Relaxed structures: Im-3m Li(110) on Im-3m Nb(110)

8 cells of Li(110) on 9 of Nb(110), with [1-1-2] along [1-15]; the film is strained by +0.6% and +0.6% in the plane and −0.4% along its normal. The learned potential PET-MAD placed the film on the substrate, for up to three pairs of terminations. DFT then relaxed up to 6 Å on each side of the interface, with the rest of the substrate held and the rest of the film rigid, and the same atoms of each slab alone.

The interface (Li40Nb45), relaxed in r2SCAN+rVV10:
85
Lattice="-2.8529 -8.0692 0 8.5587 0 0 0 0 34.56" pbc="T T F"
Nb -0.954 -5.383 6.613
Nb 1.899 -5.383 6.613
Nb 4.752 -5.383 6.613
Nb 0.949 -2.694 6.613
Nb 3.801 -2.694 6.613
Nb 6.654 -2.694 6.613
Nb 2.85 -0.004 6.613
Nb 5.703 -0.004 6.613
Nb 8.556 -0.004 6.613
Nb -1.904 -6.726 8.838
Nb 0.949 -6.726 8.838
Nb 3.802 -6.726 8.838
Nb -0.002 -4.036 8.838
Nb 2.851 -4.036 8.838
Nb 5.704 -4.036 8.838
Nb 1.9 -1.346 8.838
Nb 4.753 -1.346 8.838
Nb 7.606 -1.346 8.838
Nb -0.951 -5.38 11.185
Nb 1.902 -5.38 11.185
Nb 4.755 -5.38 11.185
Nb 0.951 -2.69 11.185
Nb 3.804 -2.69 11.185
Nb 6.657 -2.69 11.185
Nb 0 0 11.185
Nb 2.853 0 11.185
Nb 5.706 0 11.185
Nb -1.905 -6.716 13.491
Nb 0.957 -6.726 13.492
Nb 3.806 -6.722 13.5
Nb 0.003 -4.029 13.485
Nb 2.857 -4.038 13.493
Nb 5.703 -4.032 13.491
Nb 1.904 -1.345 13.486
Nb 4.763 -1.342 13.492
Nb 7.608 -1.336 13.492
Nb -0.947 -5.361 15.744
Nb 2.859 -0.009 15.744
Nb -2.841 -8.053 15.77
Nb 2.875 -8.065 15.811
Nb 1.899 -5.387 15.775
Nb 4.743 -5.375 15.812
Nb 0.958 -2.686 15.764
Nb 3.812 -2.695 15.767
Nb 6.662 -2.675 15.765
Li 0.898 -6.786 18.229
Li -1.865 -6.65 18.219
Li -0.008 -4.067 18.282
Li 2.769 -4.014 18.271
Li 5.707 -3.979 18.29
Li 4.792 -1.386 18.287
Li 7.729 -1.359 18.262
Li 1.942 -1.3 18.284
Li 3.809 -6.729 18.631
Li -2.295 -7.667 20.804
Li 1.446 -5.823 20.809
Li -1.478 -4.767 20.81
Li 4.056 -3.841 20.839
Li 1.003 -2.71 20.812
Li 6.507 -1.59 20.836
Li 3.484 -0.657 20.816
Li 2.431 -7.756 23.227
Li -0.422 -6.748 23.227
Li 5.284 -5.739 23.227
Li 2.431 -4.731 23.227
Li -0.422 -3.722 23.227
Li 5.284 -2.713 23.227
Li 2.431 -1.704 23.227
Li 8.137 -0.696 23.227
Li -1.842 -7.763 25.636
Li 3.864 -6.754 25.636
Li 1.011 -5.746 25.636
Li 6.717 -4.737 25.636
Li 3.864 -3.728 25.636
Li 1.011 -2.72 25.636
Li 6.717 -1.711 25.636
Li 3.864 -0.702 25.636
Li 2.431 -7.757 27.992
Li -0.422 -6.748 27.992
Li 5.284 -5.74 27.992
Li 2.431 -4.731 27.992
Li -0.422 -3.723 27.992
Li 5.284 -2.714 27.992
Li 2.431 -1.705 27.992
Li 8.137 -0.697 27.992

The strained slab of Im-3m Li(110) alone (Li40), relaxed in r2SCAN+rVV10:
40
Lattice="-2.8529 -8.0692 0 8.5587 0 0 0 0 23.04" pbc="T T F"
Li 2.439 -7.753 6.758
Li -0.414 -6.744 6.758
Li 5.292 -5.735 6.758
Li 2.439 -4.727 6.758
Li -0.414 -3.718 6.758
Li 5.292 -2.709 6.758
Li 2.439 -1.701 6.758
Li 8.145 -0.692 6.758
Li -1.836 -7.756 9.113
Li 3.87 -6.748 9.113
Li 1.017 -5.739 9.113
Li 6.723 -4.731 9.113
Li 3.87 -3.722 9.113
Li 1.017 -2.713 9.113
Li 6.723 -1.705 9.113
Li 3.87 -0.696 9.113
Li 2.439 -7.753 11.517
Li -0.414 -6.745 11.517
Li 5.292 -5.736 11.517
Li 2.439 -4.728 11.517
Li -0.414 -3.719 11.517
Li 5.292 -2.71 11.517
Li 2.439 -1.702 11.517
Li 8.145 -0.693 11.517
Li -1.833 -7.76 13.926
Li 3.872 -6.751 13.926
Li 1.019 -5.743 13.926
Li 6.725 -4.734 13.926
Li 3.872 -3.725 13.926
Li 1.019 -2.717 13.926
Li 6.725 -1.708 13.926
Li 3.872 -0.699 13.926
Li 2.44 -7.754 16.282
Li -0.413 -6.745 16.282
Li 5.293 -5.737 16.282
Li 2.44 -4.728 16.282
Li -0.413 -3.72 16.282
Li 5.293 -2.711 16.282
Li 2.44 -1.702 16.282
Li 8.145 -0.694 16.282
